Relaxed point defects in CuAgZnSnTe4 (I-4)

Each is one defect in a periodic cell, named by the atoms that it adds and removes. Nearby atoms may have rearranged, and its site needn't be the most stable one. Unless it was free, the lattice is the bulk crystal's, which may come from another functional.

Zn in place of one Ag atom (Ag5Cu6Sn6Te24Zn7, charge +1), relaxed in r2SCAN+rVV10:
48
Lattice="3.1149 -9.3447 -6.1536 3.1149 9.3447 -6.1536 9.3447 -3.1149 6.1536" pbc="T T T"
Cu 6.239 0.013 -12.28
Ag 6.23 -3.119 -9.234
Zn 6.225 3.108 -9.23
Te 7.756 1.638 -7.614
Te 4.695 4.588 -7.624
Te 7.794 -4.619 -7.528
Te 4.655 -1.634 -7.527
Te 10.869 -1.586 -7.532
Zn 6.218 -6.256 -6.164
Cu 3.136 3.111 -6.182
Cu 9.317 3.113 -6.17
Cu 3.11 -3.151 -6.126
Cu 9.344 -3.117 -6.147
Zn 6.193 0.007 -6.146
Te 7.857 -7.792 -4.767
Te 10.889 -4.631 -4.779
Te 7.807 -1.593 -4.775
Te 4.61 1.584 -4.754
Te 10.834 1.564 -4.782
Te 4.625 7.787 -4.768
Te 4.579 -4.715 -4.692
Te 14.108 -1.544 -4.693
Te 7.835 4.641 -4.736
Sn 6.25 -9.349 -3.119
Ag 9.363 -6.201 -3.097
Ag 3.109 -0.001 -3.083
Ag 9.324 -0.009 -3.097
Sn 6.211 3.112 -3.062
Ag 9.345 6.229 -3.057
Sn 6.215 -3.102 -3.04
Sn 12.446 -3.129 -3.024
Te 10.941 -7.735 -1.425
Te 7.764 -4.729 -1.397
Te 4.682 -1.491 -1.38
Te 10.908 -1.496 -1.392
Te 1.529 1.502 -1.402
Te 7.766 1.506 -1.4
Te 10.944 4.713 -1.379
Zn 9.369 -9.318 -0.019
Zn 3.144 -3.131 0.002
Zn 9.329 -3.108 -0.003
Cu 6.238 0 0.007
Zn 9.357 3.096 -0.009
Te 10.957 -4.688 1.376
Te 7.728 -1.545 1.403
Te 10.978 1.532 1.378
Sn 9.321 -6.212 3.029
Sn 9.362 -0.006 3.051

Sn in place of one Te atom (Ag6Cu6Sn7Te23Zn6, charge -2), relaxed in r2SCAN+rVV10:
48
Lattice="3.1149 -9.3447 -6.1536 3.1149 9.3447 -6.1536 9.3447 -3.1149 6.1536" pbc="T T T"
Cu 6.256 -0.014 -12.262
Ag 6.227 -3.085 -9.253
Sn 9.215 0.146 -9.095
Te 10.872 -1.662 -7.667
Te 7.796 -4.619 -7.549
Te 4.588 -1.649 -7.538
Te 4.711 4.64 -7.454
Sn 7.741 1.806 -7.428
Zn 6.202 0.087 -6.32
Cu 9.332 -3.067 -6.165
Zn 12.349 -0.094 -6.19
Zn 6.292 -6.271 -6.123
Cu 3.15 3.112 -6.101
Zn 6.267 6.245 -6.087
Te 10.661 1.568 -4.969
Te 7.755 -1.522 -4.852
Te 7.851 -7.902 -4.767
Te 4.66 -4.676 -4.77
Te 10.82 -4.636 -4.766
Te 14.078 -1.559 -4.75
Te 4.563 1.513 -4.693
Te 7.868 4.679 -4.69
Te 4.686 7.827 -4.725
Ag 9.341 -0.033 -3.153
Ag 9.359 -6.298 -3.118
Ag 3.113 -6.174 -3.062
Sn 6.309 -3.133 -3.11
Sn 12.471 -3.126 -3.094
Sn 12.377 2.925 -3.089
Sn 6.2 3.108 -3.098
Ag 3.092 -0.092 -3.006
Te 10.889 -7.804 -1.369
Te 7.879 -4.7 -1.412
Te 4.756 -1.567 -1.382
Te 10.96 -1.457 -1.434
Te 1.545 1.504 -1.367
Te 7.789 1.518 -1.437
Te 10.977 4.71 -1.381
Cu 6.228 -6.051 -0.059
Cu 12.408 -6.282 0.029
Zn 9.453 -3.108 -0.009
Cu 6.291 -0.022 -0.028
Zn 9.328 3.169 -0.032
Te 7.808 -1.55 1.367
Te 10.928 1.553 1.38
Te 10.927 -4.751 1.453
Ag 6.347 -3.111 3.071
Sn 9.364 -0.003 3.09

Sn in place of one Te atom (Ag6Cu6Sn7Te23Zn6, charge -1, atomic moments summing to 0.6 μB), relaxed in r2SCAN+rVV10:
48
Lattice="3.1149 -9.3447 -6.1536 3.1149 9.3447 -6.1536 9.3447 -3.1149 6.1536" pbc="T T T"
Cu 6.25 -0.025 -12.267
Ag 6.226 -3.089 -9.241
Sn 9.216 0.163 -9.161
Te 10.842 -1.615 -7.65
Te 7.808 -4.626 -7.559
Te 4.591 -1.656 -7.527
Te 4.678 4.629 -7.477
Sn 7.755 1.785 -7.399
Zn 6.157 0.09 -6.288
Cu 9.343 -3.081 -6.175
Zn 12.39 -0.077 -6.213
Zn 6.304 -6.282 -6.146
Cu 3.134 3.108 -6.109
Zn 6.258 6.242 -6.104
Te 7.77 -1.538 -4.858
Te 10.757 1.59 -4.915
Te 7.875 -7.89 -4.785
Te 10.824 -4.636 -4.768
Te 4.68 -4.699 -4.749
Te 14.07 -1.587 -4.742
Te 4.549 1.53 -4.685
Te 7.856 4.682 -4.692
Te 4.674 7.811 -4.737
Ag 9.347 -0.021 -3.164
Ag 9.359 -6.288 -3.114
Ag 3.076 -6.167 -3.072
Sn 6.284 -3.104 -3.106
Sn 12.459 -3.14 -3.079
Sn 12.401 2.998 -3.088
Sn 6.211 3.095 -3.09
Ag 3.073 -0.085 -3.017
Te 10.906 -7.79 -1.385
Te 7.863 -4.683 -1.429
Te 4.74 -1.548 -1.383
Te 10.952 -1.465 -1.434
Te 1.535 1.501 -1.367
Te 7.798 1.502 -1.438
Te 10.962 4.7 -1.376
Cu 12.431 -6.304 0.043
Cu 6.254 -6.07 -0.041
Zn 9.436 -3.102 -0.009
Cu 6.302 -0.032 -0.029
Zn 9.322 3.142 -0.019
Te 10.937 -4.757 1.43
Te 7.799 -1.557 1.379
Te 10.934 1.55 1.39
Ag 6.325 -3.103 3.095
Sn 9.366 -0.008 3.084

Sn in place of one Ag atom (Ag5Cu6Sn7Te24Zn6, charge +3), loosely relaxed in r2SCAN+rVV10:
48
Lattice="3.1149 -9.3447 -6.1536 3.1149 9.3447 -6.1536 9.3447 -3.1149 6.1536" pbc="T T T"
Cu 6.25 -0.007 -12.285
Ag 6.233 -3.127 -9.235
Te 7.802 -4.607 -7.54
Te 4.671 -1.642 -7.529
Te 10.867 -1.612 -7.534
Te 7.826 1.571 -7.549
Te 4.605 4.663 -7.548
Zn 6.284 -6.327 -6.239
Cu 9.343 -3.127 -6.149
Zn 6.134 -0.022 -6.071
Te 7.903 -7.784 -4.777
Te 4.691 -4.63 -4.783
Te 10.877 -4.637 -4.796
Te 7.828 -1.59 -4.789
Te 14.001 -1.639 -4.764
Te 10.813 1.55 -4.783
Te 4.619 7.78 -4.758
Te 4.603 1.599 -4.734
Te 7.849 4.639 -4.719
Sn 6.321 -9.388 -3.179
Sn 3.101 -6.225 -3.104
Ag 9.374 -6.192 -3.095
Ag 3.1 0.004 -3.086
Ag 9.309 -0.012 -3.094
Sn 12.364 -3.194 -2.96
Sn 6.282 -3.039 -2.98
Sn 6.221 3.11 -3.049
Te 10.957 -7.73 -1.445
Te 7.786 -4.734 -1.397
Te 4.676 -1.462 -1.381
Te 10.88 -1.485 -1.378
Te 1.517 1.49 -1.406
Te 7.768 1.497 -1.404
Te 10.917 4.707 -1.353
Zn 9.318 -9.256 -0.103
Cu 12.441 -6.253 0.014
Cu 6.217 -6.208 -0.007
Zn 9.313 -3.102 0.023
Cu 6.255 -0.003 0.001
Cu 12.452 -0.022 -0.005
Zn 9.336 3.067 0.002
Zn 3.208 -3.088 0.058
Te 10.967 -4.678 1.371
Te 7.72 -1.543 1.41
Te 10.978 1.54 1.387
Sn 9.263 -6.143 2.982
Sn 9.365 -0.021 3.04
Ag 6.249 -3.116 3.096

Sn in place of one Ag atom (Ag5Cu6Sn7Te24Zn6, charge +1), loosely relaxed in r2SCAN+rVV10:
48
Lattice="3.1149 -9.3447 -6.1536 3.1149 9.3447 -6.1536 9.3447 -3.1149 6.1536" pbc="T T T"
Ag 6.222 -3.143 -9.234
Te 7.836 -4.631 -7.579
Te 10.906 -1.664 -7.568
Te 4.623 -1.619 -7.581
Te 4.486 4.747 -7.419
Te 7.965 1.369 -7.343
Zn 6.301 -6.294 -6.24
Cu 9.342 -3.122 -6.154
Zn 6.141 -0.106 -6.062
Te 4.78 -4.492 -4.986
Te 7.848 -7.818 -4.757
Te 10.846 -4.662 -4.776
Te 13.99 -1.62 -4.824
Te 4.624 1.583 -4.751
Te 7.842 4.649 -4.796
Te 7.869 -1.581 -4.739
Te 10.862 1.582 -4.734
Te 4.605 7.807 -4.738
Sn 6.279 -9.407 -3.097
Ag 9.345 -6.226 -3.098
Sn 6.272 -3.094 -3.059
Sn 12.409 -3.129 -3.068
Ag 3.12 0.015 -3.073
Ag 9.342 0.021 -3.073
Sn 6.261 3.119 -3.095
Sn 3.239 -6.176 -3.012
Te 10.89 -7.745 -1.403
Te 7.781 -4.734 -1.402
Te 4.694 -1.502 -1.4
Te 10.893 -1.511 -1.401
Te 1.522 1.502 -1.402
Te 7.763 1.509 -1.398
Te 10.891 4.743 -1.391
Zn 9.279 -9.318 -0.058
Cu 6.283 -6.208 0.02
Cu 12.359 -6.174 -0.043
Zn 3.135 -3.068 0.032
Zn 9.319 -3.101 0.002
Cu 12.398 -0.06 0.04
Cu 0.014 -0.022 -0.007
Cu 6.229 0.002 -0.005
Zn 9.341 3.103 -0.009
Te 10.943 -4.655 1.401
Te 7.73 -1.525 1.388
Te 10.929 1.524 1.406
Ag 6.247 -3.129 3.029
Sn 9.303 -6.165 3.059
Sn 9.325 -0.001 3.08

Sn in place of one Ag atom (Ag5Cu6Sn7Te24Zn6, charge +2, atomic moments summing to 0.7 μB), loosely relaxed in r2SCAN+rVV10:
48
Lattice="3.1149 -9.3447 -6.1536 3.1149 9.3447 -6.1536 9.3447 -3.1149 6.1536" pbc="T T T"
Ag 6.229 -3.132 -9.234
Te 7.82 -4.618 -7.558
Te 4.648 -1.63 -7.555
Te 10.878 -1.628 -7.547
Te 7.887 1.491 -7.462
Te 4.543 4.723 -7.466
Zn 6.299 -6.312 -6.24
Cu 9.343 -3.125 -6.15
Zn 6.146 -0.058 -6.08
Cu 3.137 9.323 -6.149
Te 4.747 -4.565 -4.873
Te 7.879 -7.804 -4.767
Te 10.853 -4.658 -4.785
Te 13.972 -1.652 -4.823
Te 7.848 -1.584 -4.768
Te 10.838 1.568 -4.759
Te 4.616 1.588 -4.745
Te 7.849 4.643 -4.748
Te 4.615 7.795 -4.746
Sn 6.298 -9.391 -3.143
Sn 3.133 -6.205 -3.087
Ag 9.356 -6.211 -3.091
Ag 3.109 0.008 -3.081
Ag 9.33 0.002 -3.084
Sn 6.242 3.111 -3.07
Sn 12.381 -3.167 -3.015
Sn 6.278 -3.064 -3.016
Te 10.933 -7.734 -1.428
Te 7.784 -4.731 -1.398
Te 4.689 -1.477 -1.39
Te 10.889 -1.498 -1.385
Te 1.523 1.494 -1.4
Te 7.765 1.497 -1.399
Te 10.902 4.724 -1.371
Zn 9.299 -9.274 -0.089
Cu 6.245 -6.209 0.005
Cu 12.417 -6.223 -0.009
Zn 9.321 -3.105 0.015
Cu 6.247 -0.007 0.004
Cu 12.425 -0.036 0.022
Zn 9.336 3.081 -0.003
Zn 3.186 -3.072 0.056
Te 10.962 -4.672 1.384
Te 7.727 -1.543 1.403
Te 10.948 1.532 1.404
Sn 9.282 -6.146 3.015
Ag 6.241 -3.115 3.075
Sn 9.344 -0.019 3.063

Sn in place of one Cu atom (Ag6Cu5Sn7Te24Zn6, charge +3), loosely relaxed in r2SCAN+rVV10:
48
Lattice="3.1149 -9.3447 -6.1536 3.1149 9.3447 -6.1536 9.3447 -3.1149 6.1536" pbc="T T T"
Ag 6.157 -3.157 -9.206
Te 7.817 -4.601 -7.56
Te 10.856 -1.619 -7.56
Te 4.68 -1.624 -7.507
Te 7.783 1.623 -7.466
Te 4.632 4.607 -7.524
Cu 3.131 -3.128 -6.145
Cu 9.321 -3.1 -6.149
Zn 6.22 -0.015 -6.083
Zn 6.308 -6.145 -6.047
Te 7.879 -7.817 -4.783
Te 10.824 -4.644 -4.786
Te 4.613 1.594 -4.75
Te 10.83 1.561 -4.755
Te 7.842 4.632 -4.752
Te 4.615 -4.653 -4.744
Te 7.837 -1.588 -4.743
Te 13.94 -1.45 -4.598
Te 4.742 7.701 -4.621
Ag 9.344 -6.222 -3.087
Sn 6.244 -3.129 -3.076
Ag 3.163 -0.08 -3.145
Ag 9.344 -0.022 -3.085
Sn 6.225 3.107 -3.066
Sn 6.283 -9.201 -2.996
Ag 3.187 -6.194 -3.009
Sn 12.377 -3.237 -2.983
Te 1.685 1.634 -1.561
Te 10.779 4.597 -1.547
Te 10.926 -7.71 -1.388
Te 7.764 -4.742 -1.405
Te 4.706 -1.507 -1.412
Te 10.92 -1.504 -1.395
Te 7.77 1.485 -1.416
Zn 9.266 -9.276 -0.113
Zn 3.205 -3.183 -0.106
Zn 9.335 -3.13 -0.053
Cu 6.247 -6.221 0.011
Cu 6.241 -0.014 -0.024
Cu 12.451 -0.028 0.006
Zn 9.257 3.027 0.099
Te 10.968 -4.681 1.337
Te 7.723 -1.572 1.335
Te 10.959 1.512 1.383
Sn 9.449 -6.298 2.972
Ag 6.175 -3.042 3.007
Sn 9.222 0.056 2.988
Sn 9.342 -3.098 6.139

Zn in place of one Cu atom (Ag12Cu11Sn12Te48Zn13, charge +1), relaxed in r2SCAN+rVV10:
96
Lattice="-9.3447 -9.3447 -6.1536 9.3447 -9.3447 -6.1536 6.2298 -6.2298 12.3071" pbc="T T T"
Zn -0.001 -18.685 -12.305
Te -1.566 -17.111 -10.86
Ag 0.026 -15.555 -9.214
Te -1.582 -14.065 -7.552
Te 4.652 -14.069 -7.554
Te 1.566 -17.072 -7.53
Zn -6.19 -12.481 -6.191
Zn -0.005 -12.464 -6.154
Cu 3.101 -9.344 -6.155
Cu 3.115 -15.567 -6.14
Zn 6.213 -12.496 -6.117
Te 1.606 -20.275 -4.757
Te 4.626 -17.109 -4.751
Te 7.84 -14.052 -4.755
Te -4.62 -14.046 -4.756
Te 1.601 -14.034 -4.755
Te -1.602 -10.883 -4.758
Te 4.609 -10.887 -4.767
Te -4.606 -7.806 -4.771
Te 1.6 -7.807 -4.754
Ag 3.109 -18.688 -3.083
Sn -0.003 -15.572 -3.078
Sn 6.223 -15.573 -3.065
Ag -3.113 -12.454 -3.086
Ag 3.107 -12.461 -3.071
Ag 9.318 -12.472 -3.067
Sn -0.001 -9.348 -3.074
Ag -3.108 -6.227 -3.075
Ag 3.118 -6.238 -3.083
Sn 6.2 -9.396 -3.046
Sn -6.204 -9.289 -3.046
Te 4.687 -20.183 -1.387
Te 1.538 -17.178 -1.405
Te 7.771 -17.181 -1.402
Te -1.545 -13.967 -1.402
Te 4.684 -13.965 -1.394
Te 1.532 -10.953 -1.393
Te 7.771 -10.965 -1.379
Te -4.691 -10.948 -1.407
Te -1.542 -7.743 -1.4
Te 4.689 -7.742 -1.4
Te 1.545 -4.733 -1.386
Cu 6.235 -18.681 0.001
Zn 3.107 -15.578 -0.003
Zn 9.338 -15.579 0.001
Cu -0.006 -12.462 -0.001
Cu 6.221 -12.468 0.012
Zn 3.107 -9.352 0
Zn -3.118 -9.341 0.002
Zn 9.339 -9.35 0.014
Cu 0.002 -6.243 -0.002
Cu 6.232 -6.235 -0.005
Te 7.742 -20.217 1.402
Te -1.498 -17.15 1.371
Te 4.72 -17.15 1.391
Te 10.95 -17.157 1.393
Te 1.507 -13.995 1.395
Te 7.735 -14.005 1.398
Te -1.508 -10.923 1.398
Te 4.714 -10.924 1.398
Te 1.51 -7.77 1.394
Te 7.736 -7.766 1.399
Te 1.563 -1.574 1.446
Sn -3.166 -12.431 3.047
Sn 3.121 -18.693 3.066
Sn 9.345 -18.679 3.087
Ag 0.017 -15.604 3.053
Ag 6.223 -15.576 3.076
Ag 12.442 -15.544 3.051
Sn 3.116 -12.465 3.077
Sn 9.334 -12.461 3.07
Ag 0.001 -9.342 3.074
Ag 6.225 -9.346 3.071
Sn 3.108 -6.232 3.075
Te 1.587 -17.083 4.748
Te 10.869 -14.072 4.75
Te -1.536 -14.017 4.703
Te 7.799 -10.858 4.749
Te 1.567 -4.628 4.749
Te 7.796 -17.082 4.759
Te 4.654 -14.064 4.758
Te 1.578 -10.85 4.751
Te 4.65 -7.835 4.75
Cu 3.128 -15.581 6.147
Zn 12.419 -12.438 6.102
Cu 9.349 -9.351 6.13
Cu 3.117 -9.344 6.147
Zn 6.225 -6.231 6.139
Cu 3.104 -3.108 6.13
Zn 6.227 -12.462 6.153
Zn 0.027 -12.426 6.187
Te 10.847 -10.88 7.548
Te 4.611 -4.65 7.525
Te 4.622 -10.875 7.553
Sn 6.28 -9.37 9.2
Te 4.651 -7.786 10.856

Sn in place of one Zn atom (Ag12Cu12Sn13Te48Zn11, charge +2), relaxed in r2SCAN+rVV10:
96
Lattice="-9.3447 -9.3447 -6.1536 9.3447 -9.3447 -6.1536 6.2298 -6.2298 12.3071" pbc="T T T"
Te -1.494 -17.161 -10.93
Ag -0.05 -15.527 -9.274
Te 1.673 -16.982 -7.656
Te 4.661 -14.065 -7.564
Te -1.574 -14.047 -7.549
Cu -3.139 -15.541 -6.179
Zn 6.234 -12.458 -6.157
Zn -0.007 -12.439 -6.152
Cu 3.1 -9.343 -6.151
Sn -0.001 -18.686 -6.15
Cu 3.162 -15.552 -6.117
Te 1.604 -14.034 -4.769
Te 7.835 -14.04 -4.766
Te 4.601 -10.897 -4.773
Te -4.593 -7.792 -4.78
Te 4.654 -17.112 -4.745
Te -4.621 -14.032 -4.739
Te -1.606 -10.879 -4.749
Te 1.604 -7.808 -4.748
Te 1.71 -20.358 -4.645
Sn -6.152 -9.404 -3.152
Sn 6.248 -15.567 -3.064
Ag -3.106 -12.451 -3.075
Ag 9.402 -12.493 -3.124
Ag 3.101 -12.448 -3.074
Sn 0.002 -9.346 -3.07
Sn 6.155 -9.281 -3.14
Ag -3.1 -6.232 -3.077
Ag 3.108 -6.23 -3.077
Ag 3.164 -18.637 -3.03
Sn 0.064 -15.505 -2.991
Te 7.675 -11.054 -1.502
Te 4.698 -20.205 -1.388
Te 1.549 -17.186 -1.36
Te 7.771 -17.188 -1.396
Te 4.682 -13.962 -1.411
Te -1.554 -13.943 -1.369
Te 1.529 -10.958 -1.393
Te -4.675 -10.943 -1.378
Te -1.533 -7.734 -1.4
Te 4.673 -7.739 -1.376
Te 1.534 -4.73 -1.397
Zn 3.111 -21.792 0.005
Cu -0.005 -18.681 0.035
Cu 6.238 -18.692 0.002
Zn 3.135 -15.563 0.032
Zn 9.344 -15.596 -0.002
Cu 0.002 -12.453 0.021
Cu 6.189 -12.483 0.037
Zn 3.089 -9.359 0.006
Zn -3.085 -9.33 0.006
Cu 0.003 -6.235 -0.003
Zn 3.128 -3.136 -0.034
Te 7.754 -20.224 1.395
Te 4.734 -17.161 1.402
Te 10.953 -17.152 1.401
Te -1.521 -17.144 1.41
Te 1.512 -13.996 1.404
Te 7.741 -14.007 1.388
Te -1.504 -10.916 1.403
Te 4.694 -10.925 1.407
Te 1.503 -7.768 1.396
Te 1.513 -1.54 1.365
Te 7.636 -7.672 1.517
Sn 3.111 -18.68 3.074
Sn 9.342 -18.679 3.081
Ag 0.004 -15.573 3.075
Ag 6.227 -15.576 3.08
Ag 12.46 -15.577 3.076
Sn -3.105 -12.452 3.083
Sn 3.106 -12.472 3.097
Ag 6.174 -9.399 3.123
Ag 0.006 -9.344 3.08
Sn 3.116 -6.245 3.074
Sn 9.279 -12.521 3.156
Te 1.578 -17.082 4.754
Te 7.802 -17.079 4.758
Te -1.57 -14.065 4.753
Te 4.661 -14.069 4.758
Te 10.898 -14.082 4.775
Te 1.576 -10.85 4.759
Te 7.801 -10.838 4.791
Te 4.644 -7.832 4.774
Te 1.571 -4.643 4.755
Cu 3.129 -15.584 6.143
Zn 0 -12.458 6.145
Cu 3.135 -3.143 6.117
Zn 6.215 -12.473 6.169
Cu 3.108 -9.349 6.163
Zn 6.223 -6.232 6.162
Te 4.62 -10.88 7.551
Te 10.854 -10.885 7.563
Te 4.621 -4.645 7.566
Sn 6.227 -9.357 9.232
Te 4.685 -7.745 10.901
Cu 6.233 -6.237 12.275

Cu in place of one Zn atom (Ag12Cu13Sn12Te48Zn11, charge -1), relaxed in r2SCAN+rVV10:
96
Lattice="-9.3447 -9.3447 -6.1536 9.3447 -9.3447 -6.1536 6.2298 -6.2298 12.3071" pbc="T T T"
Te -1.514 -17.157 -10.887
Ag 0.036 -15.596 -9.202
Te 1.529 -17.125 -7.487
Te -1.579 -14.08 -7.546
Te 4.653 -14.074 -7.548
Cu 3.093 -15.589 -6.174
Zn -0.002 -12.475 -6.15
Zn 6.223 -12.466 -6.152
Cu 3.115 -9.354 -6.151
Cu 3.099 -21.783 -6.126
Zn -6.228 -12.447 -6.142
Cu 9.344 -9.347 -6.133
Te 1.564 -20.222 -4.813
Te 4.613 -17.11 -4.756
Te -4.622 -14.044 -4.76
Te 7.84 -14.04 -4.756
Te -1.601 -10.881 -4.756
Te 4.626 -10.888 -4.753
Te -4.62 -7.813 -4.76
Te 1.608 -7.809 -4.758
Te 1.596 -14.049 -4.747
Ag 3.103 -18.732 -3.101
Sn -0.05 -15.605 -3.107
Sn 6.228 -15.579 -3.078
Ag -3.122 -12.453 -3.075
Ag 3.113 -12.47 -3.08
Ag 9.313 -12.438 -3.057
Sn 0 -9.341 -3.072
Ag -3.113 -6.227 -3.08
Ag 3.126 -6.235 -3.075
Sn 6.261 -9.396 -3.046
Sn -6.256 -9.294 -3.041
Te 4.691 -20.203 -1.392
Te 1.534 -17.18 -1.423
Te 7.776 -17.176 -1.394
Te -1.538 -13.968 -1.399
Te 4.69 -13.977 -1.393
Te -4.704 -10.945 -1.406
Te 1.546 -10.945 -1.394
Te -1.543 -7.74 -1.393
Te 4.706 -7.748 -1.409
Te 1.547 -4.716 -1.395
Te 7.813 -10.914 -1.336
Cu 6.236 -18.692 0.001
Zn -3.116 -15.569 0.001
Zn 3.102 -15.592 -0.014
Zn 9.346 -15.562 0.006
Cu 0.003 -12.459 -0.004
Cu 6.249 -12.454 -0.027
Zn -3.131 -9.354 -0.001
Cu 9.345 -9.351 -0.004
Zn 3.129 -9.335 0
Cu 6.246 -6.254 0.023
Cu 0.006 -6.231 -0.001
Te 7.784 -7.817 1.334
Te 7.741 -20.229 1.406
Te -1.504 -17.157 1.389
Te 4.72 -17.152 1.394
Te 10.954 -17.156 1.395
Te 1.515 -13.997 1.393
Te 7.75 -13.986 1.408
Te -1.51 -10.923 1.4
Te 4.734 -10.927 1.388
Te 1.518 -7.764 1.402
Te 1.52 -1.53 1.42
Ag 6.248 -9.309 3.046
Sn 3.122 -18.698 3.08
Sn 9.35 -18.691 3.083
Ag 0.002 -15.572 3.069
Ag 6.235 -15.57 3.07
Ag 12.46 -15.572 3.08
Sn -3.113 -12.464 3.084
Sn 3.121 -12.455 3.072
Sn 9.397 -12.436 3.051
Ag 0.003 -9.341 3.076
Sn 3.113 -6.219 3.087
Te 7.81 -10.859 4.731
Te 1.579 -17.083 4.751
Te 7.799 -17.09 4.758
Te -1.577 -14.073 4.762
Te 4.661 -14.058 4.756
Te 10.879 -14.071 4.765
Te 1.574 -10.856 4.755
Te 4.657 -7.835 4.753
Te 1.575 -4.608 4.761
Cu 3.122 -15.575 6.147
Zn 6.246 -12.448 6.146
Cu 3.122 -9.349 6.15
Cu 9.348 -9.348 6.13
Zn 0.001 -12.464 6.159
Zn 12.459 -12.473 6.16
Te 10.854 -10.877 7.546
Te 4.635 -10.879 7.556
Te 4.622 -4.647 7.554
Sn 6.235 -9.337 9.237
Te 4.691 -7.738 10.916

One Cu vacancy (Ag12Cu11Sn12Te48Zn12, charge -1), relaxed in r2SCAN+rVV10:
95
Lattice="-9.3447 -9.3447 -6.1536 9.3447 -9.3447 -6.1536 6.2298 -6.2298 12.3071" pbc="T T T"
Ag -0.049 -15.653 -9.319
Te 1.594 -17.095 -7.597
Te -1.556 -14.091 -7.59
Te 4.659 -14.054 -7.557
Zn 0.026 -18.695 -6.191
Cu -3.095 -15.582 -6.167
Cu 3.117 -15.584 -6.184
Zn 0.009 -12.484 -6.181
Zn 6.255 -12.419 -6.219
Te -7.848 -10.771 -4.863
Te 7.886 -7.943 -4.868
Te 1.618 -20.268 -4.767
Te 4.631 -17.099 -4.76
Te 1.612 -14.053 -4.766
Te -4.607 -14.046 -4.763
Te 7.836 -14.019 -4.761
Te -1.593 -10.891 -4.778
Te -4.613 -7.811 -4.753
Te 1.612 -7.824 -4.771
Te 4.635 -10.892 -4.749
Ag 9.419 -12.387 -3.152
Ag 3.116 -18.677 -3.084
Sn 0.001 -15.582 -3.08
Sn 6.244 -15.567 -3.077
Ag -3.103 -12.455 -3.086
Ag 3.116 -12.468 -3.086
Sn -6.22 -9.398 -3.11
Sn 0.001 -9.354 -3.084
Sn 6.247 -9.306 -3.111
Ag -3.117 -6.23 -3.077
Ag 3.126 -6.236 -3.099
Te 4.695 -20.191 -1.419
Te 1.539 -17.179 -1.392
Te 7.781 -17.171 -1.386
Te -1.532 -13.971 -1.4
Te 4.694 -13.969 -1.393
Te -4.674 -10.957 -1.39
Te 1.545 -10.954 -1.399
Te 7.778 -10.943 -1.432
Te -1.533 -7.739 -1.401
Te 4.694 -7.743 -1.401
Te 1.552 -4.733 -1.418
Zn 3.188 -21.831 0.046
Cu 0 -18.686 0.02
Cu 6.243 -18.7 -0.003
Zn -3.106 -15.57 0.022
Zn 3.117 -15.571 0.008
Zn 9.373 -15.561 0.001
Cu -6.21 -12.476 0.007
Cu 0.015 -12.471 0.005
Cu 6.251 -12.448 -0.018
Zn -3.112 -9.341 0.001
Zn 3.115 -9.34 0
Cu -0.002 -6.217 -0.002
Zn 3.081 -3.117 0.054
Te 7.76 -20.247 1.384
Te -1.512 -17.16 1.427
Te 4.73 -17.156 1.396
Te 10.98 -17.135 1.411
Te 1.502 -14.013 1.426
Te 7.76 -13.983 1.394
Te -1.499 -10.917 1.389
Te 4.727 -10.926 1.387
Te 1.514 -7.757 1.402
Te 7.758 -7.781 1.384
Sn 3.115 -18.688 3.078
Sn 9.351 -18.692 3.057
Ag 6.244 -15.565 3.065
Ag 12.548 -15.649 3.149
Sn -3.065 -12.464 3.101
Sn 3.121 -12.456 3.076
Sn 9.369 -12.458 3.086
Ag 6.242 -9.35 3.073
Ag 0.003 -9.339 3.08
Sn 3.131 -6.226 3.079
Ag -0.075 -15.514 3.151
Te 7.816 -17.088 4.743
Te 1.58 -4.602 4.731
Te 1.561 -17.098 4.754
Te 4.661 -14.066 4.75
Te 10.916 -14.064 4.756
Te 1.584 -10.852 4.755
Te 7.816 -10.855 4.76
Te 4.667 -7.833 4.76
Te -1.694 -14.093 4.855
Cu 3.11 -15.582 6.138
Cu 9.368 -15.58 6.14
Zn -0.004 -12.509 6.084
Zn 6.232 -12.46 6.155
Cu 3.123 -9.342 6.156
Te 4.629 -10.887 7.549
Te 10.88 -10.889 7.537
Te 4.641 -4.652 7.583
Sn 6.196 -9.342 9.259
Te 4.824 -7.715 11.01
